Relaxed structures from a DFT study of these cases:
- solid Ti(C5H5)(C3H3N2)Cl2 (C3H3N2 has SMILES c1cn[n-]c1); molecular crystal, 8 formula units per primitive cell
- gaseous Ti(C5H5)(C3H3N2)Cl2 (C3H3N2 has SMILES c1cn[n-]c1); 8 formula units per primitive cell

They can include metastable forms, forms that only their symmetry keeps from distorting, and reference structures, such as a clean host or a free molecule. Many lattices were held, and may come from another functional.

The crystal (Ti(C5H5)(C3H3N2)Cl2), relaxed in rev-vdW-DF2 with the lattice free:
{"group": "Pbca", "cell": {"a": 7.112, "b": 11.912, "c": 23.301}, "sites": [["C", "8c", 0.0205, 0.5804, 0.6031], ["C", "8c", 0.0775, 0.0328, 0.0959], ["C", "8c", 0.1012, 0.6447, 0.5582], ["C", "8c", 0.1906, 0.0386, 0.0455], ["C", "8c", 0.2054, 0.5708, 0.5223], ["C", "8c", 0.2324, 0.2405, 0.2198], ["C", "8c", 0.2371, 0.0863, 0.7563], ["C", "8c", 0.2408, 0.6998, 0.771], ["Cl", "8c", 0.042, 0.0816, 0.3762], ["Cl", "8c", 0.0683, 0.6868, 0.929], ["H", "8c", 0.0424, 0.1031, 0.1237], ["H", "8c", 0.0621, 0.1138, 0.8616], ["H", "8c", 0.087, 0.7351, 0.5533], ["H", "8c", 0.2097, 0.7342, 0.8132], ["H", "8c", 0.2149, 0.0941, 0.4842], ["H", "8c", 0.2405, 0.151, 0.2111], ["H", "8c", 0.2438, 0.6134, 0.0279], ["H", "8c", 0.2498, 0.5116, 0.783], ["N", "8c", 0.1931, 0.1859, 0.6779], ["N", "8c", 0.1956, 0.0799, 0.7002], ["Ti", "8c", 0.1497, 0.0733, 0.6139]]}

A free molecule (8 C, 2 Cl, 8 H, 2 N and 1 Ti atoms), relaxed in rev-vdW-DF2:
21
pbc="F F F"
H -2.912 -2.838 -1.578
H -2.617 -2.039 1.052
H -1.46 -0.968 -3.007
H 0.972 -0.662 2.442
H 1.763 1.914 2.452
H 1.231 -1.603 -0.072
H 2.479 2.576 -0.059
H 2.131 0.41 -1.624
Cl -1.203 1.997 2.028
Cl -0.29 2.843 -1.177
C -2.35 -1.992 -1.195
C -2.213 -1.598 0.145
C -1.621 -1.05 -1.936
N -1.464 -0.486 0.183
N -1.103 -0.152 -1.083
C 1.374 -0.116 1.592
C 1.786 1.246 1.596
C 1.511 -0.61 0.27
C 2.162 1.593 0.277
C 1.983 0.448 -0.547
Ti -0.158 1.086 0.241

A free molecule (8 C, 2 Cl, 8 H, 2 N and 1 Ti atoms), relaxed in rev-vdW-DF2:
21
pbc="F F F"
H 2.496 2.654 -2.455
H 2.977 0.003 -1.835
H -0.142 3.039 -1.725
H 1.587 -0.363 1.593
H 0.395 -2.78 1.596
H -0.346 1.519 1.661
H -2.272 -2.394 1.64
H -2.729 0.261 1.707
Cl -0.353 -2.769 -1.28
Cl -2.804 -0.384 -1.194
C 1.812 1.934 -2.016
C 2.072 0.59 -1.71
C 0.473 2.147 -1.654
N 0.95 0.047 -1.213
N -0.022 0.993 -1.179
C 0.518 -0.549 1.657
C -0.108 -1.82 1.662
C -0.502 0.444 1.693
C -1.514 -1.617 1.688
C -1.754 -0.217 1.721
Ti -0.731 -0.738 -0.357
